Relaxed structures from a DFT study of gaseous SnF4; name: tin tetrafluoride

They can include metastable forms and fragments. An ion may have rearranged or come apart. Learned potentials proposed many of the starting structures.

The neutral form of SnF4 (4 F and 1 Sn atoms, singlet), relaxed in ωB97X-D3(BJ):
5
pbc="F F F"
Sn 0 0.001 0
F -1.339 -0.124 -1.311
F -0.673 0.91 1.5
F 1.472 0.939 -0.695
F 0.541 -1.725 0.506

The cation of SnF4 (4 F and 1 Sn atoms, charge +1, doublet), relaxed in ωB97X-D3(BJ):
5
pbc="F F F"
Sn -0.316 0.13 0.025
F -1.452 -0.13 -1.394
F -0.741 1.028 1.571
F 1.571 0.34 -0.516
F 0.939 -1.367 0.314

The anion of SnF4 (4 F and 1 Sn atoms, charge -1, doublet), relaxed in ωB97X-D3(BJ):
5
pbc="F F F"
Sn 0.345 -0.144 -0.059
F -1.214 -0.133 -1.233
F -0.375 0.794 1.495
F 1.217 1.483 -0.874
F 0.026 -1.999 0.671
